Relaxed structures: P63/mmc Re(0001) on Fm-3m ZrO2(111)

7 cells of Re(0001) on 4 of ZrO2(111), with [1-540] along [10-1]; the film is strained by −1.3% and −1.3% in the plane and +0.8% along its normal. The learned potential PET-MAD placed the film on the substrate, for up to three pairs of terminations. DFT then relaxed up to 6 Å on each side of the interface, with the rest of the substrate held and the rest of the film rigid, and the same atoms of each slab alone.

The interface (O56Re42Zr28), relaxed in r2SCAN+rVV10:
126
Lattice="7.1852 0 0 -3.5926 6.2226 0 0 0 46.08" pbc="T T F"
O 0.003 2.074 6.917
O 3.596 2.074 6.917
O -1.793 5.186 6.917
O 1.799 5.186 6.917
Zr 1.795 3.103 7.711
Zr 5.387 3.103 7.711
Zr -0.002 6.214 7.711
Zr 3.591 6.214 7.711
O 1.798 1.035 8.451
O 5.391 1.035 8.451
O 0.002 4.146 8.451
O 3.595 4.146 8.451
O -1.796 3.109 9.858
O 1.797 3.109 9.858
O -3.592 6.221 9.858
O 0.001 6.221 9.858
Zr 1.792 1.035 10.604
Zr 5.385 1.035 10.604
Zr -0.005 4.146 10.604
Zr 3.588 4.146 10.604
O 0.001 2.072 11.333
O 3.593 2.072 11.333
O -1.796 5.184 11.333
O 1.797 5.184 11.333
O 1.796 1.037 12.803
O 5.389 1.037 12.803
O 0 4.148 12.803
O 3.593 4.148 12.803
Zr 0 2.074 13.536
Zr 3.593 2.074 13.536
Zr -1.796 5.186 13.536
Zr 1.796 5.186 13.536
O 0 0 14.27
O 3.593 0 14.27
O -1.796 3.111 14.27
O 1.796 3.111 14.27
O 0 2.074 15.736
O 3.593 2.074 15.736
O -1.796 5.186 15.736
O 1.796 5.186 15.736
Zr 0 0 16.47
Zr 3.593 0 16.47
Zr -1.796 3.111 16.47
Zr 1.796 3.111 16.47
O 1.796 1.037 17.203
O 5.389 1.037 17.203
O 0 4.148 17.203
O 3.593 4.148 17.203
O 0 0 18.67
O 3.593 0 18.67
O -1.796 3.111 18.67
O 1.796 3.111 18.67
Zr 1.796 1.037 19.403
Zr 5.389 1.037 19.403
Zr 0 4.148 19.403
Zr 3.593 4.148 19.403
O 0 2.074 20.137
O 3.593 2.074 20.137
O -1.796 5.186 20.137
O 1.796 5.186 20.137
O 1.795 1.137 21.579
O 0.088 4.1 21.581
O 3.505 4.098 21.581
O 5.389 1.035 21.687
Zr -1.796 5.185 22.286
Zr 0.001 2.073 22.353
Zr 3.594 2.075 22.352
Zr 1.795 5.184 22.351
O -1.792 3.242 23.017
O -3.479 6.154 23.022
O -0.118 6.163 23.022
O 1.797 3.108 23.233
O -0.244 1.921 24.503
O 3.849 1.943 24.503
O 1.784 5.469 24.498
O -1.796 5.183 24.689
Zr -1.791 3.148 25.268
Zr 1.797 3.111 25.335
Zr -3.565 6.2 25.262
Zr -0.033 6.21 25.26
O 1.867 1.149 25.856
O 0.065 4.032 25.861
O 3.458 4.154 25.86
O 5.39 1.023 26.544
Re 2.255 1.571 28.038
Re 0.238 3.471 28.038
Re 2.893 4.268 28.044
Re -0.272 0.76 28.146
Re 4.857 2.485 28.143
Re 0.799 6.065 28.145
Re -1.797 5.179 28.214
Re 2.827 0.151 30.243
Re 5.387 1.028 30.243
Re 0.79 1.93 30.212
Re 3.31 2.818 30.21
Re -1.278 3.682 30.242
Re 1.282 4.557 30.21
Re 3.832 5.472 30.245
Re -0.252 0.733 32.551
Re 2.314 1.623 32.566
Re 4.871 2.51 32.55
Re 0.258 3.392 32.567
Re 2.819 4.287 32.567
Re -1.796 5.174 32.554
Re 0.77 6.059 32.553
Re 2.826 0.137 34.734
Re 5.392 1.026 34.734
Re 0.773 1.915 34.734
Re 3.339 2.804 34.734
Re -1.28 3.693 34.734
Re 1.286 4.581 34.734
Re 3.852 5.47 34.734
Re -0.256 0.731 37.005
Re 2.31 1.62 37.005
Re 4.876 2.509 37.005
Re 0.257 3.398 37.005
Re 2.823 4.287 37.005
Re -1.796 5.176 37.005
Re 0.77 6.065 37.005
Re 2.825 0.137 39.155
Re 5.391 1.026 39.155
Re 0.772 1.915 39.155
Re 3.338 2.804 39.155
Re -1.281 3.693 39.155
Re 1.285 4.582 39.155
Re 3.851 5.471 39.155

The strained slab of P63/mmc Re(0001) alone (Re42), relaxed in r2SCAN+rVV10:
42
Lattice="7.1852 0 0 -3.5926 6.2226 0 0 0 25.6" pbc="T T F"
Re -0.259 0.739 7.302
Re 2.307 1.628 7.302
Re 4.873 2.517 7.302
Re 0.254 3.406 7.302
Re 2.821 4.295 7.302
Re -1.799 5.184 7.302
Re 0.768 6.073 7.302
Re 2.821 0.144 9.412
Re 5.387 1.033 9.412
Re 0.768 1.922 9.412
Re 3.334 2.811 9.412
Re -1.285 3.7 9.412
Re 1.281 4.588 9.412
Re 3.848 5.477 9.412
Re -0.256 0.739 11.736
Re 2.31 1.628 11.736
Re 4.876 2.517 11.736
Re 0.257 3.406 11.736
Re 2.823 4.295 11.736
Re -1.796 5.184 11.736
Re 0.77 6.073 11.736
Re 2.825 0.144 13.919
Re 5.391 1.033 13.919
Re 0.772 1.922 13.919
Re 3.338 2.811 13.919
Re -1.281 3.7 13.919
Re 1.285 4.589 13.919
Re 3.851 5.478 13.919
Re -0.257 0.739 16.189
Re 2.309 1.628 16.189
Re 4.875 2.517 16.189
Re 0.256 3.406 16.189
Re 2.822 4.295 16.189
Re -1.797 5.184 16.189
Re 0.77 6.073 16.189
Re 2.824 0.145 18.339
Re 5.39 1.034 18.339
Re 0.771 1.923 18.339
Re 3.337 2.811 18.339
Re -1.282 3.7 18.339
Re 1.284 4.589 18.339
Re 3.85 5.478 18.339
